Relaxed surfaces of Cd2TeS (Cm)

Miller indices refer to the conventional cell with roughly a = 14.4 Å, b = 4.4 Å, c = 7.5 Å, beta = 100.4°. A slab's termination, or an adsorbate's site, needn't be the most stable one. Unless it was free, the lattice is the bulk crystal's, which may come from another functional.

A (010) slab (20 Cd, 10 S and 10 Te atoms), relaxed in r2SCAN+rVV10:
40
Lattice="7.5476 0 0 2.6538 14.2449 0 0 0 23.143" pbc="T T F"
Te 2.653 6.135 6.808
Te 5.437 9.515 6.833
S 7.565 2.573 7.185
S 7.9 13.104 7.226
Cd 7.289 0.177 7.65
Cd 2.248 3.533 7.594
Cd 5.109 6.937 7.791
Cd 7.725 10.708 7.805
Cd 1.486 6.977 9.217
Cd 4.093 10.257 9.177
Te 4.04 2.373 9.343
Te 4.133 13.077 9.328
Cd 6.668 3.389 9.405
S 9.201 9.533 9.444
Cd 6.844 13.804 9.405
S 6.679 5.945 9.455
S 7.689 2.435 11.571
Cd 2.564 3.207 11.571
Te 2.761 6.025 11.571
Cd 5.505 6.741 11.571
Te 5.474 9.548 11.571
Cd 8.162 10.489 11.571
S 8.002 13.05 11.571
Cd 2.797 14.101 11.571
Cd 6.668 3.389 13.738
S 6.679 5.945 13.688
S 9.201 9.533 13.699
Cd 6.844 13.804 13.738
Te 4.04 2.373 13.8
Te 4.133 13.077 13.815
Cd 1.486 6.977 13.926
Cd 4.093 10.257 13.966
Cd 7.725 10.708 15.338
Cd 5.109 6.937 15.352
Cd 7.289 0.177 15.493
Cd 2.248 3.533 15.549
S 7.9 13.104 15.917
S 7.565 2.573 15.958
Te 2.653 6.135 16.335
Te 5.437 9.515 16.31

A (11-3) slab (20 Cd, 10 S and 10 Te atoms), relaxed in r2SCAN+rVV10 with the first 8 atoms held:
40
Lattice="7.569 0 0 2.4413 14.2636 0 0 0 23.4053" pbc="T T F"
Te 4.026 2.935 11.626
Cd 6.661 3.905 11.565
Cd 1.291 7.371 11.553
S 6.491 6.472 11.652
Te 3.898 13.536 11.746
S 8.916 9.937 11.773
Cd 3.762 10.746 11.848
Cd 4.129 0.154 11.852
Te 8.912 10.068 6.995
Te 6.344 6.377 7.07
S 3.813 13.781 7.25
S 3.82 2.946 7.309
Cd 3.629 11.386 7.819
Cd 3.512 0.561 7.853
Cd 6.049 3.786 7.935
Cd 8.769 7.458 7.854
Cd 2.6 3.856 9.32
Cd 0.324 0.366 9.385
S 7.797 2.922 9.495
Cd 5.144 7.102 9.503
Cd 7.901 10.708 9.537
Te 7.764 13.533 9.483
S 2.652 6.403 9.588
Te 5.189 9.916 9.577
Te 2.734 6.489 13.809
Cd 5.412 7.411 13.826
S 5.285 9.991 13.78
Te 7.745 2.848 13.933
Cd 7.687 10.909 13.853
S 7.721 13.491 13.916
Cd 0.123 0.042 14.137
Cd 2.842 3.692 14.102
Cd 3.656 0.396 15.436
Cd 3.808 11.153 15.419
Cd 5.966 4.021 15.686
Cd 8.651 7.667 15.667
S 3.994 13.538 16.064
S 3.9 2.748 16.167
Te 8.91 10.317 16.324
Te 6.205 6.653 16.424

A (30-1) slab (20 Cd, 10 S and 10 Te atoms), relaxed in r2SCAN+rVV10 with the first 8 atoms held:
40
Lattice="4.3815 0 0 0 24.5454 0 0 0 23.5262" pbc="T T F"
Cd 0 11.93 11.57
S 2.191 4.274 11.749
S 2.191 10.585 11.741
Cd 0 18.398 11.688
Cd 0 5.621 11.84
Te 2.191 16.664 11.77
Te 2.191 22.632 11.769
Cd 0 24.353 11.956
Te 2.191 10.451 7.07
Te 2.191 16.389 7.073
S 2.191 4.291 7.317
S 2.191 22.515 7.298
Cd 0 5.362 7.787
Cd 0 11.847 7.901
Cd 0 23.583 7.86
Cd 0 17.761 8.007
Cd 2.191 21.101 9.369
Te 0 1.266 9.531
Cd 2.191 3 9.483
Cd 2.191 14.98 9.493
S 0 19.741 9.522
Cd 2.191 9.16 9.573
Te 0 7.408 9.651
S 0 13.591 9.658
S 0 1.415 13.872
Cd 2.191 2.81 13.873
Cd 2.191 9.175 13.901
S 0 19.728 13.882
Te 0 7.418 13.991
Te 0 13.494 13.975
Cd 2.191 15.209 14.234
Cd 2.191 21.088 14.15
Cd 0 17.796 15.469
Cd 0 24.076 15.511
Cd 0 11.367 15.744
Cd 0 5.351 15.805
S 2.191 10.28 16.177
S 2.191 16.808 16.156
Te 2.191 22.704 16.443
Te 2.191 3.864 16.488

A (40-1) slab (12 Cd, 6 S and 6 Te atoms), relaxed in r2SCAN+rVV10 with the first 8 atoms held:
24
Lattice="4.3815 0 0 2.1907 15.5015 0 0 0 23.9848" pbc="T T F"
Cd 4.381 11.671 10.658
S 2.191 10.324 10.758
Cd 4.381 5.932 11.594
Te 2.191 4.202 11.652
Cd 0 -0.001 12.171
Te 4.381 13.795 12.497
Cd 2.191 9.08 12.968
S 4.381 7.773 13.327
S 2.191 3.27 7.226
Cd 4.381 4.318 7.618
Te 4.381 12.707 7.996
Cd 2.191 14.199 8.71
Te 4.381 6.897 8.778
Cd 2.191 8.433 9.26
Cd 2.191 2.26 9.574
S 4.381 0.96 9.796
S 4.381 1.602 14.145
Cd 2.191 2.948 14.275
Cd 4.381 12.325 15.093
Cd 4.381 6.12 15.207
Te 2.191 10.636 15.276
Cd 2.191 15.207 15.863
Te 2.191 4.886 16.291
S 4.381 14.363 16.626
